Relaxed point defects in Ti2Ge3Si (Pmma)

Each is one defect in a periodic cell, named by the atoms that it adds and removes. Nearby atoms may have rearranged, and its site needn't be the most stable one. Unless it was free, the lattice is the bulk crystal's, which may come from another functional.

One interstitial Co atom (CoGe48Si16Ti32), relaxed in PBEsol with the lattice free:
97
Lattice="0 7.217 -14.0525 7.2828 14.4341 -14.0525 0 -28.8681 28.105" pbc="T T T"
Ge 6.378 18.047 -24.584
Ti 6.371 16.249 -22.575
Ge 6.372 14.445 -20.179
Si 6.534 12.638 -17.64
Co 4.552 12.638 -16.825
Ti 6.385 10.813 -15.544
Ge 4.552 9.028 -14.965
Ge 2.735 9.038 -13.171
Ge 6.369 9.038 -13.171
Ge 6.432 12.638 -13.072
Ti 4.552 7.221 -12.552
Ti 0.928 7.241 -12.549
Ti 4.552 10.841 -12.531
Ge 2.735 3.613 -10.538
Ge 6.369 3.613 -10.538
Si 0.92 5.421 -10.529
Si 4.552 5.421 -10.539
Ge 2.735 7.228 -10.538
Ge 6.369 7.228 -10.538
Si 4.552 9.024 -10.541
Ti 2.733 1.809 -8.523
Ti 6.371 1.809 -8.523
Ti 2.731 5.421 -8.519
Ti 6.373 5.421 -8.519
Ge 0.916 3.612 -7.931
Ge 4.552 3.621 -7.914
Ge 4.552 7.221 -7.914
Ge 2.729 0.003 -6.153
Ge 6.375 0.003 -6.153
Ge 2.732 3.613 -6.126
Ge 6.372 3.613 -6.126
Ti 4.552 1.778 -5.567
Ti 4.552 5.421 -5.58
Ti 0.911 1.812 -5.532
Ge 4.552 3.385 -3.582
Ge 0.909 -3.603 -3.516
Ge 4.552 -3.586 -3.518
Si 2.735 -1.796 -3.515
Si 6.369 -1.796 -3.515
Ge 0.909 0.01 -3.516
Ge 4.552 -0.006 -3.518
Si 2.704 1.788 -3.515
Si 6.4 1.788 -3.515
Ti 2.726 -3.593 -1.493
Ti 6.379 -3.593 -1.493
Ti 2.726 0.001 -1.493
Ti 6.379 0.001 -1.493
Ge 0.911 -5.405 -0.896
Ge 4.552 -5.404 -0.912
Ge 0.898 -1.796 -0.904
Ge 4.552 -1.796 -0.887
Ge 2.735 -5.413 0.882
Ge 6.369 -5.413 0.882
Ge 2.73 -1.796 0.898
Ge 6.374 -1.796 0.898
Ti 0.893 -7.193 1.504
Ti 4.552 -7.216 1.522
Ti 0.928 -3.616 1.504
Ti 4.552 -3.597 1.501
Ge 2.726 -10.822 3.521
Si 0.902 -9.013 3.523
Si 4.552 -9.013 3.525
Ge 2.726 -7.205 3.521
Ge 6.378 -7.205 3.521
Si 0.911 -5.405 3.515
Si 4.552 -5.4 3.512
Ti 2.733 -12.619 5.53
Ti 2.725 -9.013 5.526
Ti 6.379 -9.013 5.526
Ge 0.905 -10.822 6.122
Ge 4.552 -10.812 6.113
Ge 0.905 -7.205 6.122
Ge 4.552 -7.215 6.113
Ge 2.732 -14.423 7.926
Ge 2.729 -10.813 7.899
Ge 6.375 -10.813 7.899
Ti 0.911 -12.622 8.521
Ti 4.552 -12.588 8.485
Ti 0.926 -9.013 8.494
Ti 4.552 -9.013 8.516
Ge 0.913 -18.037 10.537
Si 2.571 -16.23 10.465
Ge 0.913 -14.424 10.537
Ge 4.552 -14.195 10.471
Si 2.704 -12.598 10.537
Si 6.4 -12.598 10.537
Ti 2.719 -18.055 12.561
Ti 2.719 -14.406 12.561
Ti 6.385 -14.406 12.561
Ge 0.924 -16.23 13.149
Ge 0.911 -19.839 13.156
Ge 4.552 -16.23 13.469
Ge 2.672 -16.23 15.033
Ti 0.893 -18.05 15.557
Si 0.911 -19.839 17.568
Ge 0.916 -21.639 20.174
Ti 0.895 -23.447 22.546
